Relaxed structures from a DFT study of these cases:
- MoO2Cl2 adsorbed on a full inhibitor layer of acetic acid (bound by AcOH + OH* → C2H3O2* + H2O; 3.4 per nm²) on amorphous WO3 with 4.1 OH per nm² (a model of tungsten's native oxide)
- the reaction O-H* + MoO2Cl2 → O-MoO2Cl* + HCl at a full inhibitor layer of acetic acid (bound by AcOH + OH* → C2H3O2* + H2O; 3.4 per nm²) on amorphous WO3 with 4.1 OH per nm² (a model of tungsten's native oxide)
- the reaction [C2H3O2]* + MoO2Cl2 → Cl* + [C2H3O2]MoO2Cl at a full inhibitor layer of acetic acid (bound by AcOH + OH* → C2H3O2* + H2O; 3.4 per nm²) on amorphous WO3 with 4.1 OH per nm² (a model of tungsten's native oxide)
- MoO2Cl2 adsorbed on a full inhibitor layer of acetic acid (bound by AcOH + OH* → C2H3O2* + H2O; 3.4 per nm²), less one molecule per cell, on amorphous WO3 with 4.1 OH per nm² (a model of tungsten's native oxide)
- the reaction O-H* + MoO2Cl2 → O-MoO2Cl* + HCl at a full inhibitor layer of acetic acid (bound by AcOH + OH* → C2H3O2* + H2O; 3.4 per nm²), less one molecule per cell, on amorphous WO3 with 4.1 OH per nm² (a model of tungsten's native oxide)
- the reaction [C2H3O2]* + MoO2Cl2 → Cl* + [C2H3O2]MoO2Cl at a full inhibitor layer of acetic acid (bound by AcOH + OH* → C2H3O2* + H2O; 3.4 per nm²), less one molecule per cell, on amorphous WO3 with 4.1 OH per nm² (a model of tungsten's native oxide)

They can include metastable forms and reference structures, such as a clean host or a free molecule. Learned potentials proposed many of the starting structures, and made any amorphous part.

A slab (C8Cl2H14MoO81W24), relaxed in r2SCAN+rVV10 with the first 41 atoms held:
130
Lattice="13 0 0 -6.5 11.2583 0 0 0 30" pbc="T T F"
O 9.265 6.312 6
O 4.03 7.802 6.834
O 5.083 1.396 6.901
O 6.802 7.093 6.995
W 8.525 6.497 7.505
O 9.619 2.319 7.848
W 5.19 7.299 7.954
O -4.59 11.031 8.09
O 8.461 4.839 8.161
O -3.351 7.589 8.39
W 5.209 1.922 8.495
O -0.436 8.037 8.541
O 4.078 3.421 8.591
O 6.772 2.964 8.651
O 0 2.267 8.779
O 4.562 5.848 8.786
O 1.914 5.646 9.039
W 8.707 3.062 9.056
O 5.324 8.605 9.173
O 6.236 0.538 9.312
O -2.498 9.727 9.434
O 3.776 1.086 9.534
O 7.17 6.813 9.628
W -1.751 8.041 9.59
W 3.143 4.679 9.686
W -3.952 10.958 9.659
O -5.116 9.355 10.006
O -2.032 6.262 10.066
O 8.383 1.628 10.191
O 9.856 3.882 10.182
O 2.038 3.284 10.321
W 0.402 2.379 10.408
O 1.269 0.734 10.642
W 6.707 8.163 10.662
O -0.513 4.042 10.75
W 7.045 0.512 11.014
O 11.819 1.503 11.228
O 2.555 7.682 11.188
O 1.342 10.29 11.179
O 3.686 5.254 11.291
O -0.996 8.367 11.286
O 5.702 9.828 11.31
W -1.932 4.95 11.442
O 5.27 7.308 11.642
O 5.387 0.174 11.759
O -3.489 10.387 11.774
O 9.259 5.728 12.014
O 7.773 7.877 12.183
W 5.125 11.228 12.214
W 3.574 7.037 12.379
O 7.218 1.729 12.485
O -1.004 6.105 12.458
O 3.243 1.684 12.57
O 3.47 10.969 12.681
O 10.613 3.737 12.784
W 3.869 0.153 12.945
O 0.595 2.761 12.878
W -0.731 8.155 13.167
O 0.989 8.674 13.292
W 8.746 6.782 13.369
O -2.705 7.672 13.437
O 2.315 6.027 13.489
O 3.57 8.435 13.587
O -1.371 9.694 13.648
O 6.089 11.208 13.682
O 4.622 5.807 14.019
O 7.203 5.907 13.984
O 5.303 0.934 14.229
O 7.912 0.001 14.324
W 6.826 1.853 14.313
O 8.668 2.802 14.414
O 6.141 3.447 14.427
W 2.359 9.754 14.432
O 2.655 3.454 14.469
O -3.737 10.919 14.504
W 0.742 3.155 14.57
O 9.645 5.401 14.591
W 10.196 3.668 14.663
O 10.933 1.771 14.773
O -0.869 4.017 14.804
O -0.536 7.268 14.885
O 8.233 8.178 14.863
W 3.074 5.193 15.021
O 3.908 10.442 15.345
W 6.082 5.481 15.444
O 0.438 1.677 15.507
W -4.699 9.805 15.588
W 11.729 0.439 15.712
O 1.234 4.777 15.702
O 1.69 9.033 15.813
O 4.476 4.623 16.107
H -1.152 9.447 16.12
O 6.638 10.369 16.078
O 7.204 1.588 16.247
H 0.571 5.442 16.151
O 2.872 6.659 16.21
O 5.966 6.997 16.199
C -0.563 7.372 16.197
O 7.309 4.649 16.503
O 10.164 3.648 16.589
C -1.058 8.623 16.823
O -0.207 6.416 16.882
O -3.85 9.651 17.047
O 5.218 1.806 17.18
O 2.699 2.535 17.219
H 8.07 4.884 17.156
O 11.373 0.88 17.312
C 6.447 1.791 17.295
H -2.031 8.421 17.271
C 2.861 6.683 17.594
H 4.283 8.268 17.615
H -0.382 8.895 17.631
C 10.184 4.295 17.746
H 2.626 8.75 17.958
H -0.739 4.392 18.116
O 9.252 5.027 18.056
C 3.372 7.974 18.137
O 2.477 5.74 18.221
H 8.227 1.715 18.467
C 7.181 1.991 18.576
C -1.64 4.021 18.609
Mo 3.569 2.323 18.653
H -1.523 2.942 18.718
H 7.101 3.048 18.84
O 4.545 3.656 18.979
H 3.549 7.865 19.203
Cl 4.193 0.217 19.402
H 6.704 1.421 19.373
H -1.754 4.508 19.572
Cl 1.914 2.525 20.201

A slab (C8Cl2H14MoO81W24), relaxed in r2SCAN+rVV10 with the first 41 atoms held:
130
Lattice="13 0 0 -6.5 11.2583 0 0 0 30" pbc="T T F"
O 9.265 6.312 6
O 4.03 7.802 6.834
O 5.083 1.396 6.901
O 6.802 7.093 6.995
W 8.525 6.497 7.505
O 9.619 2.319 7.848
W 5.19 7.299 7.954
O -4.59 11.031 8.09
O 8.461 4.839 8.161
O -3.351 7.589 8.39
W 5.209 1.922 8.495
O -0.436 8.037 8.541
O 4.078 3.421 8.591
O 6.772 2.964 8.651
O 0 2.267 8.779
O 4.562 5.848 8.786
O 1.914 5.646 9.039
W 8.707 3.062 9.056
O 5.324 8.605 9.173
O 6.236 0.538 9.312
O -2.498 9.727 9.434
O 3.776 1.086 9.534
O 7.17 6.813 9.628
W -1.751 8.041 9.59
W 3.143 4.679 9.686
W -3.952 10.958 9.659
O -5.116 9.355 10.006
O -2.032 6.262 10.066
O 8.383 1.628 10.191
O 9.856 3.882 10.182
O 2.038 3.284 10.321
W 0.402 2.379 10.408
O 1.269 0.734 10.642
W 6.707 8.163 10.662
O -0.513 4.042 10.75
W 7.045 0.512 11.014
O 11.819 1.503 11.228
O 2.555 7.682 11.188
O 1.342 10.29 11.179
O 3.686 5.254 11.291
O -0.996 8.367 11.286
O 5.694 9.823 11.317
W -1.933 4.95 11.44
O 5.27 7.307 11.642
O 5.373 0.174 11.735
O -3.493 10.37 11.762
O 9.266 5.732 12.009
O 7.779 7.882 12.183
W 5.118 11.229 12.215
W 3.577 7.044 12.379
O 3.208 1.68 12.527
O 7.241 1.672 12.511
O -1.001 6.098 12.456
O 3.466 10.977 12.702
O 10.601 3.729 12.787
W 3.861 0.165 12.916
O 0.587 2.775 12.861
W -0.724 8.162 13.163
O 0.991 8.677 13.303
W 8.755 6.787 13.368
O -2.691 7.668 13.441
O 2.315 6.006 13.486
O 3.562 8.429 13.589
O -1.366 9.698 13.646
O 6.091 11.224 13.676
O 4.619 5.802 14.003
O 7.197 5.932 13.966
O 5.254 0.954 14.194
W 6.791 1.865 14.335
O 6.151 3.489 14.302
O 8.659 2.773 14.449
O 1.383 11.242 14.38
O 2.666 3.413 14.457
W 2.365 9.764 14.466
O -3.741 10.918 14.482
W 0.724 3.17 14.552
O 9.627 5.386 14.581
W 10.181 3.652 14.658
O 10.946 1.775 14.789
O -0.872 4.032 14.806
O -0.523 7.247 14.882
O 8.265 8.16 14.885
W 3.097 5.139 14.974
W 6.108 5.447 15.423
O 3.929 10.428 15.36
O 0.465 1.69 15.49
W -4.667 9.801 15.586
W 11.747 0.431 15.712
O 1.263 4.776 15.689
O 1.705 8.989 15.823
O 4.497 4.554 16.06
H 0.614 5.473 16.149
H -1.145 9.427 16.109
O 6.668 10.362 16.053
O 6.91 1.696 16.224
O 2.935 6.638 16.222
O 5.942 6.946 16.207
C -0.501 7.374 16.185
O 7.349 4.636 16.457
O 10.172 3.657 16.587
C -1.029 8.609 16.815
O -0.084 6.442 16.878
O -3.805 9.69 17.044
O 8.634 0.643 17.182
H 8.089 4.848 17.159
O 11.486 0.883 17.322
C 7.567 1.183 17.292
H -2 8.377 17.256
C 2.976 6.575 17.545
H -0.361 8.899 17.624
C 10.167 4.283 17.75
H 4.352 8.099 17.95
H 2.689 8.654 17.861
Cl 2.465 2.548 17.967
H -0.751 4.347 18.102
O 9.215 4.989 18.068
O 2.762 5.513 18.117
C 3.324 7.846 18.225
H 5.782 1.049 18.455
C 6.808 1.407 18.558
C -1.658 4.026 18.618
H 6.743 2.481 18.749
H -1.571 2.948 18.771
Cl 5.42 5.145 19.334
H 3.245 7.727 19.302
H 7.304 0.915 19.389
Mo 3.525 3.845 19.552
H -1.756 4.551 19.562
O 4.271 2.584 20.373
O 2.439 4.455 20.672

A slab (C8H14O79W24), relaxed in r2SCAN+rVV10 with the first 41 atoms held:
125
Lattice="13 0 0 -6.5 11.2583 0 0 0 27.5" pbc="T T F"
O 9.265 6.312 6
O 4.03 7.802 6.834
O 5.083 1.396 6.901
O 6.802 7.093 6.995
W 8.525 6.497 7.505
O 9.619 2.319 7.848
W 5.19 7.299 7.954
O -4.59 11.031 8.09
O 8.461 4.839 8.161
O -3.351 7.589 8.39
W 5.209 1.922 8.495
O -0.436 8.037 8.541
O 4.078 3.421 8.591
O 6.772 2.964 8.651
O 0 2.267 8.779
O 4.562 5.848 8.786
O 1.914 5.646 9.039
W 8.707 3.062 9.056
O 5.324 8.605 9.173
O 6.236 0.538 9.312
O -2.498 9.727 9.434
O 3.776 1.086 9.534
O 7.17 6.813 9.628
W -1.751 8.041 9.59
W 3.143 4.679 9.686
W -3.952 10.958 9.659
O -5.116 9.355 10.006
O -2.032 6.262 10.066
O 8.383 1.628 10.191
O 9.856 3.882 10.182
O 2.038 3.284 10.321
W 0.402 2.379 10.407
O 1.269 0.734 10.642
W 6.707 8.163 10.662
O -0.513 4.042 10.75
W 7.045 0.512 11.014
O 11.819 1.503 11.228
O 2.555 7.682 11.188
O 1.342 10.29 11.179
O 3.686 5.254 11.291
O -0.996 8.367 11.286
O 5.7 9.826 11.31
W -1.933 4.95 11.434
O 5.272 7.309 11.643
O 5.382 0.162 11.747
O -3.488 10.377 11.768
O 9.263 5.745 12.023
O 7.783 7.897 12.191
W 5.116 11.227 12.21
O -1.003 6.101 12.445
W 3.575 7.038 12.381
O 3.228 1.686 12.519
O 7.231 1.691 12.498
O 3.463 10.968 12.681
O 10.602 3.735 12.777
W 3.865 0.17 12.926
O 0.595 2.744 12.861
W -0.73 8.154 13.161
O 0.994 8.684 13.273
W 8.75 6.801 13.375
O 2.309 6.002 13.48
O -2.68 7.663 13.469
O 3.564 8.424 13.593
O -1.364 9.686 13.664
O 6.078 11.214 13.681
O 4.619 5.806 14.005
O 7.203 5.952 13.986
O 5.267 0.971 14.196
W 6.799 1.882 14.329
O 8.665 2.805 14.423
O 6.151 3.5 14.354
W 2.318 9.742 14.429
O 1.388 11.252 14.351
O 2.661 3.417 14.461
O -3.761 10.952 14.48
W 0.736 3.147 14.553
W 10.191 3.667 14.647
O 9.642 5.4 14.597
O 10.94 1.777 14.755
O -0.858 4.032 14.786
O -0.426 7.173 14.83
O -4.722 8.193 14.91
W 3.077 5.167 14.996
W 6.078 5.478 15.434
O 3.881 10.447 15.351
O 0.452 1.68 15.514
W -4.707 9.847 15.586
W 11.707 0.428 15.696
O 1.274 4.714 15.744
O 1.658 9.011 15.807
O 4.482 4.585 16.082
C -0.729 7.147 16.105
O 6.607 10.36 16.053
O 7.04 1.65 16.211
H 0.602 5.409 16.188
O 2.881 6.64 16.185
O 5.916 6.984 16.203
H -1.554 9.11 16.176
H -2.69 7.752 16.356
O 7.341 4.689 16.473
O 10.186 3.639 16.582
C -1.699 8.128 16.621
O -0.236 6.284 16.836
O -0.397 11.023 16.977
C 6.908 0.643 17.117
H 8.111 4.947 17.096
O -3.885 9.79 17.066
O 11.367 0.883 17.3
H 4.05 8.493 17.455
C 2.925 6.679 17.56
C 10.223 4.344 17.701
H -1.639 8.199 17.702
H 8.884 0.701 17.883
O 9.337 5.149 17.96
H -0.704 4.073 18.063
C 3.289 8.029 18.081
H 2.4 8.661 18.05
O 2.687 5.704 18.214
C 7.861 0.802 18.256
C -1.646 4.023 18.609
H 7.771 1.807 18.671
H 11.236 2.99 18.943
H 7.666 0.054 19.02
H 3.632 7.93 19.108
H -1.632 4.703 19.455

A slab (C8H14O79W24), relaxed in r2SCAN+rVV10 with the first 41 atoms held:
125
Lattice="13 0 0 -6.5 11.2583 0 0 0 27.5" pbc="T T F"
O 9.265 6.312 6
O 4.03 7.802 6.834
O 5.083 1.396 6.901
O 6.802 7.093 6.995
W 8.525 6.497 7.505
O 9.619 2.319 7.848
W 5.19 7.299 7.954
O -4.59 11.031 8.09
O 8.461 4.839 8.161
O -3.351 7.589 8.39
W 5.209 1.922 8.495
O -0.436 8.037 8.541
O 4.078 3.421 8.591
O 6.772 2.964 8.651
O 0 2.267 8.779
O 4.562 5.848 8.786
O 1.914 5.646 9.039
W 8.707 3.062 9.056
O 5.324 8.605 9.173
O 6.236 0.538 9.312
O -2.498 9.727 9.434
O 3.776 1.086 9.534
O 7.17 6.813 9.628
W -1.751 8.041 9.59
W 3.143 4.679 9.686
W -3.952 10.958 9.659
O -5.116 9.355 10.006
O -2.032 6.262 10.066
O 8.383 1.628 10.191
O 9.856 3.882 10.182
O 2.038 3.284 10.321
W 0.402 2.379 10.407
O 1.269 0.734 10.642
W 6.707 8.163 10.662
O -0.513 4.042 10.75
W 7.045 0.512 11.014
O 11.819 1.503 11.228
O 2.555 7.682 11.188
O 1.342 10.29 11.179
O 3.686 5.254 11.291
O -0.996 8.367 11.286
O 5.693 9.822 11.329
W -1.934 4.945 11.45
O 5.263 7.299 11.639
O 5.385 0.181 11.757
O -3.488 10.381 11.778
O 9.255 5.753 11.991
O 7.749 7.88 12.195
W 5.108 11.233 12.215
W 3.575 7.043 12.379
O 7.25 1.69 12.501
O -1.004 6.108 12.459
O 3.238 1.681 12.564
O 3.452 10.99 12.696
O 10.606 3.741 12.781
W 3.873 0.155 12.94
O 0.588 2.744 12.867
W -0.715 8.159 13.16
O 0.999 8.687 13.281
W 8.771 6.796 13.365
O -2.699 7.704 13.408
O 2.331 6.01 13.5
O 3.574 8.442 13.58
O -1.352 9.699 13.655
O 6.064 11.249 13.686
O 7.229 5.915 14.019
O 4.631 5.814 14.053
O 5.291 0.948 14.233
W 6.818 1.882 14.315
O 6.147 3.491 14.297
O 7.89 0.003 14.402
W 2.36 9.765 14.446
O 8.652 2.835 14.481
O 2.635 3.425 14.482
O 9.655 5.433 14.536
O -3.729 10.928 14.511
W 0.722 3.158 14.555
W 10.19 3.7 14.697
O 10.925 1.807 14.838
O -0.864 4.052 14.783
O -0.524 7.239 14.869
O 8.267 8.18 14.882
W 3.056 5.172 15.039
W 6.063 5.48 15.406
O 3.907 10.451 15.364
O 0.451 1.695 15.526
W -4.68 9.808 15.599
W 11.728 0.447 15.732
O 1.248 4.733 15.761
O 1.703 8.966 15.784
O 4.45 4.551 16.077
H -1.273 9.373 16.073
O 6.65 10.371 16.054
O 6.975 1.766 16.247
H 0.602 5.453 16.201
O 2.881 6.63 16.236
C -0.518 7.365 16.179
O 5.975 6.948 16.253
H 7.224 3.566 16.618
O 10.174 3.836 16.583
O 7.141 4.537 16.593
H 4.626 0.692 16.8
C -1.075 8.588 16.799
O -0.086 6.447 16.877
O -3.829 9.711 17.065
C 6.714 0.783 17.177
O 11.425 0.862 17.345
O -3.076 5.932 17.342
H -2 8.307 17.303
O 7.568 0.026 17.535
C -2.656 4.828 17.53
H 4.116 8.446 17.55
H -0.37 8.948 17.547
C 5.297 0.84 17.65
C 2.948 6.668 17.617
H 5.086 1.836 18.046
H 2.437 8.687 18.007
C 3.295 8.023 18.129
O 2.749 5.68 18.263
H 5.114 0.082 18.406
H -0.891 4.102 18.416
C -1.918 4.324 18.718
H 10.642 3.388 19.062
H 3.559 7.947 19.18
H -1.911 5.075 19.502

A slab (C8Cl2H14MoO81W24), relaxed in r2SCAN+rVV10 with the first 41 atoms held:
130
Lattice="13 0 0 -6.5 11.2583 0 0 0 30" pbc="T T F"
O 9.265 6.312 6
O 4.03 7.802 6.834
O 5.083 1.396 6.901
O 6.802 7.093 6.995
W 8.525 6.497 7.505
O 9.619 2.319 7.848
W 5.19 7.299 7.954
O -4.59 11.031 8.09
O 8.461 4.839 8.161
O -3.351 7.589 8.39
W 5.209 1.922 8.495
O -0.436 8.037 8.541
O 4.078 3.421 8.591
O 6.772 2.964 8.651
O 0 2.267 8.779
O 4.562 5.848 8.786
O 1.914 5.646 9.039
W 8.707 3.062 9.056
O 5.324 8.605 9.173
O 6.236 0.538 9.312
O -2.498 9.727 9.434
O 3.776 1.086 9.534
O 7.17 6.813 9.628
W -1.751 8.041 9.59
W 3.143 4.679 9.686
W -3.952 10.958 9.659
O -5.116 9.355 10.006
O -2.032 6.262 10.066
O 8.383 1.628 10.191
O 9.856 3.882 10.182
O 2.038 3.284 10.321
W 0.402 2.379 10.408
O 1.269 0.734 10.642
W 6.707 8.163 10.662
O -0.513 4.042 10.75
W 7.045 0.512 11.014
O 11.819 1.503 11.228
O 2.555 7.682 11.188
O 1.342 10.29 11.179
O 3.686 5.254 11.291
O -0.996 8.367 11.286
O 5.692 9.829 11.295
W -1.933 4.952 11.431
O 5.278 7.316 11.647
O 5.39 0.176 11.757
O -3.475 10.371 11.765
O 9.28 5.765 12.014
O 7.794 7.914 12.198
W 5.114 11.225 12.207
O -1.001 6.09 12.445
W 3.573 7.043 12.387
O 3.229 1.676 12.517
O 7.253 1.692 12.514
O 3.461 10.972 12.688
O 0.62 2.7 12.799
O 10.541 3.714 12.756
W 3.867 0.162 12.927
W -0.711 8.168 13.163
O 1 8.71 13.274
W 8.768 6.818 13.37
O 2.269 6.025 13.475
O -2.66 7.668 13.468
O 3.563 8.424 13.599
O -1.355 9.699 13.669
O 6.089 11.189 13.668
O 4.576 5.748 13.912
O 7.22 5.931 13.932
O 5.273 0.998 14.197
W 6.821 1.897 14.338
O 6.209 3.532 14.334
O 7.888 0.008 14.402
O 2.658 3.408 14.42
W 0.75 3.121 14.493
W 2.336 9.758 14.456
O -3.765 10.934 14.473
O 8.672 2.776 14.588
W 10.219 3.664 14.632
O 9.643 5.381 14.58
O 10.97 1.769 14.73
O -0.837 4.029 14.682
O -0.424 7.187 14.824
O -4.68 8.162 14.939
W 3.043 5.172 14.974
W 6.043 5.55 15.345
O 3.898 10.445 15.363
O 0.48 1.668 15.475
W -4.681 9.826 15.603
W 11.733 0.426 15.689
O 1.257 4.667 15.722
O 1.678 8.981 15.805
O 5.755 7.119 15.927
O 4.474 4.604 16.028
C -0.721 7.141 16.103
H -1.564 9.102 16.095
O 6.639 10.356 16.053
H 0.566 5.34 16.155
O 2.839 6.61 16.177
O 6.817 1.66 16.271
H 4.162 1.582 16.454
O 10.398 3.673 16.577
O 7.215 4.957 16.614
H -2.606 7.779 16.694
C -1.591 8.185 16.674
O -0.299 6.215 16.796
C 6.04 0.759 17
O -3.815 9.854 17.058
O 11.418 0.904 17.284
O -0.031 10.944 17.292
C 4.713 1.338 17.366
H 4.278 8.22 17.543
H 7.594 2.515 17.606
C 10.386 4.43 17.643
C 2.865 6.629 17.572
O 9.646 5.418 17.695
H -1.307 8.39 17.703
H 4.861 2.279 17.901
H 4.154 0.631 17.971
O 7.733 7.433 17.994
H 2.633 8.685 17.975
C 3.395 7.913 18.104
O 2.488 5.681 18.193
Mo 7.576 5.817 18.423
H -0.692 4.357 18.46
C -1.698 4.024 18.734
H -1.68 2.938 18.815
Cl 7.897 2.907 18.825
O 5.97 5.658 18.9
H 3.627 7.788 19.158
H -1.986 4.502 19.666
Cl 8.553 5.708 20.509

A slab (C8H14O79W24), relaxed in r2SCAN+rVV10 with the first 41 atoms held:
125
Lattice="13 0 0 -6.5 11.2583 0 0 0 27.5" pbc="T T F"
O 9.265 6.312 6
O 4.03 7.802 6.834
O 5.083 1.396 6.901
O 6.802 7.093 6.995
W 8.525 6.497 7.505
O 9.619 2.319 7.848
W 5.19 7.299 7.954
O -4.59 11.031 8.09
O 8.461 4.839 8.161
O -3.351 7.589 8.39
W 5.209 1.922 8.495
O -0.436 8.037 8.541
O 4.078 3.421 8.591
O 6.772 2.964 8.651
O 0 2.267 8.779
O 4.562 5.848 8.786
O 1.914 5.646 9.039
W 8.707 3.062 9.056
O 5.324 8.605 9.173
O 6.236 0.538 9.312
O -2.498 9.727 9.434
O 3.776 1.086 9.534
O 7.17 6.813 9.628
W -1.751 8.041 9.59
W 3.143 4.679 9.686
W -3.952 10.958 9.659
O -5.116 9.355 10.006
O -2.032 6.262 10.066
O 8.383 1.628 10.191
O 9.856 3.882 10.182
O 2.038 3.284 10.321
W 0.402 2.379 10.407
O 1.269 0.734 10.642
W 6.707 8.163 10.662
O -0.513 4.042 10.75
W 7.045 0.512 11.014
O 11.819 1.503 11.228
O 2.555 7.682 11.188
O 1.342 10.29 11.179
O 3.686 5.254 11.291
O -0.996 8.367 11.286
O 5.689 9.827 11.306
W -1.933 4.945 11.434
O 5.27 7.313 11.646
O 5.384 0.156 11.739
O -3.483 10.369 11.759
O 9.258 5.746 12.01
O 7.781 7.901 12.193
W 5.106 11.228 12.206
O -1.002 6.098 12.443
W 3.573 7.043 12.384
O 3.228 1.684 12.498
O 7.243 1.678 12.512
O 3.454 10.974 12.692
O 0.612 2.728 12.813
O 10.585 3.731 12.77
W 3.866 0.171 12.914
W -0.725 8.152 13.156
O 0.99 8.696 13.285
W 8.754 6.795 13.369
O 2.299 6.011 13.478
O -2.676 7.657 13.461
O 3.553 8.432 13.599
O -1.37 9.679 13.67
O 6.075 11.21 13.671
O 4.612 5.813 13.996
O 7.203 5.95 13.975
O 5.257 0.958 14.181
W 6.792 1.885 14.331
O 6.137 3.498 14.308
O 7.892 0.003 14.398
O 2.667 3.424 14.419
O 8.664 2.805 14.45
W 0.748 3.135 14.507
W 2.329 9.751 14.457
O -3.767 10.947 14.463
O 9.643 5.399 14.583
W 10.197 3.664 14.652
O -0.842 4.02 14.734
O 10.942 1.776 14.765
O -0.423 7.157 14.826
O -4.697 8.177 14.923
W 3.072 5.168 14.986
W 6.078 5.473 15.42
O 3.881 10.443 15.377
O 0.478 1.665 15.465
W -4.693 9.838 15.578
W 11.727 0.425 15.689
O 1.279 4.681 15.741
O 1.644 9.007 15.821
O 6.617 10.33 16.024
O 4.477 4.578 16.065
C -0.747 7.104 16.092
H -1.624 9.052 16.098
O 6.926 1.698 16.211
H 0.594 5.349 16.18
O 2.87 6.635 16.18
O 5.92 6.977 16.198
O 7.318 4.664 16.454
H -2.704 7.699 16.462
O 10.251 3.687 16.57
C -1.701 8.102 16.621
O -0.292 6.221 16.82
H 8.083 4.838 17.136
O -3.858 9.817 17.056
C 7.517 1.047 17.243
H 0.182 10.382 17.229
O 11.494 0.884 17.301
H 4.191 8.403 17.452
O 8.638 1.31 17.582
C 2.934 6.682 17.557
H -1.564 8.235 17.69
C 10.149 4.226 17.767
C 6.624 0.018 17.857
H 5.587 0.351 17.872
O 9.201 4.953 18.05
H 2.545 8.715 17.986
C 3.377 8.014 18.062
O 2.656 5.723 18.22
H -0.803 4.019 18.27
C -1.781 3.853 18.723
H 11.128 2.781 18.913
H 0.474 11.028 18.856
H 3.679 7.916 19.101
H -1.881 4.419 19.644

A slab (C8Cl2H14MoO81W24), relaxed in r2SCAN+rVV10 with the first 41 atoms held:
130
Lattice="13 0 0 -6.5 11.2583 0 0 0 30" pbc="T T F"
O 9.265 6.312 6
O 4.03 7.802 6.834
O 5.083 1.396 6.901
O 6.802 7.093 6.995
W 8.525 6.497 7.505
O 9.619 2.319 7.848
W 5.19 7.299 7.954
O -4.59 11.031 8.09
O 8.461 4.839 8.161
O -3.351 7.589 8.39
W 5.209 1.922 8.495
O -0.436 8.037 8.541
O 4.078 3.421 8.591
O 6.772 2.964 8.651
O 0 2.267 8.779
O 4.562 5.848 8.786
O 1.914 5.646 9.039
W 8.707 3.062 9.056
O 5.324 8.605 9.173
O 6.236 0.538 9.312
O -2.498 9.727 9.434
O 3.776 1.086 9.534
O 7.17 6.813 9.628
W -1.751 8.041 9.59
W 3.143 4.679 9.686
W -3.952 10.958 9.659
O -5.116 9.355 10.006
O -2.032 6.262 10.066
O 8.383 1.628 10.191
O 9.856 3.882 10.182
O 2.038 3.284 10.321
W 0.402 2.379 10.408
O 1.269 0.734 10.642
W 6.707 8.163 10.662
O -0.513 4.042 10.75
W 7.045 0.512 11.014
O 11.819 1.503 11.228
O 2.555 7.682 11.188
O 1.342 10.29 11.179
O 3.686 5.254 11.291
O -0.996 8.367 11.286
O 5.706 9.823 11.298
W -1.935 4.943 11.429
O 5.274 7.307 11.643
O 5.392 0.159 11.764
O -3.474 10.341 11.769
O 9.269 5.768 12.027
O 7.787 7.906 12.186
W 5.114 11.221 12.196
O -1.002 6.102 12.44
W 3.576 7.034 12.38
O 7.222 1.725 12.495
O 3.199 1.6 12.626
O 3.462 10.949 12.655
O 0.62 2.77 12.802
O 10.597 3.74 12.765
W 3.878 0.084 12.965
W -0.701 8.114 13.149
O 1.023 8.624 13.259
W 8.752 6.825 13.375
O 2.317 5.997 13.482
O -2.673 7.676 13.501
O 3.575 8.414 13.6
O -1.295 9.66 13.666
O 6.06 11.211 13.674
O 4.632 5.789 13.998
O 7.218 5.954 13.988
O 5.299 0.939 14.231
W 6.815 1.86 14.33
O 1.399 11.231 14.26
O 8.662 2.843 14.397
O 2.68 3.422 14.444
O 6.151 3.468 14.42
W 2.322 9.73 14.421
W 0.745 3.157 14.502
O -3.622 10.772 14.541
W 10.192 3.682 14.647
O 9.657 5.42 14.602
O -0.847 4.038 14.738
O 10.901 1.778 14.763
O -0.384 7.114 14.818
O -4.775 8.285 14.864
W 3.087 5.163 14.999
O 3.862 10.442 15.347
O 0.396 1.691 15.421
W 6.085 5.497 15.437
W 11.698 0.428 15.675
W -4.682 9.844 15.729
O 1.293 4.679 15.752
O 1.606 9.047 15.803
O 6.596 10.328 16.032
O 4.487 4.615 16.107
C -0.769 7.037 16.063
H -2.775 7.554 16.135
H -1.689 8.95 16.139
H 0.623 5.355 16.206
O 2.867 6.657 16.164
O 5.917 7.02 16.171
O 7.359 4.752 16.486
C -1.834 7.942 16.526
Cl 7.229 1.54 16.588
O 10.213 3.65 16.575
O -0.275 6.207 16.827
O 2.198 0.577 16.852
H 8.143 4.983 17.104
O 11.417 0.875 17.289
O -3.986 9.379 17.254
C 2.885 6.731 17.54
H 4.376 8.249 17.525
H -1.902 7.93 17.609
O -1.774 11.08 17.621
C 10.24 4.335 17.707
H 2.741 8.832 17.781
H 0.408 9.733 17.759
O 9.37 5.161 17.957
C 3.436 8.03 18.031
H -0.703 4.007 18.114
O 2.499 5.821 18.216
Mo 2.822 0.199 18.427
C -1.66 3.97 18.635
C -1.415 10.371 18.625
C -0.04 9.846 18.745
H 11.188 2.933 18.946
O 3.178 1.665 19.134
H 3.577 7.973 19.107
H -0.034 8.911 19.302
H 0.55 10.58 19.302
H -1.651 4.632 19.495
O -2.314 10.178 19.502
Cl -5.415 10.701 19.661
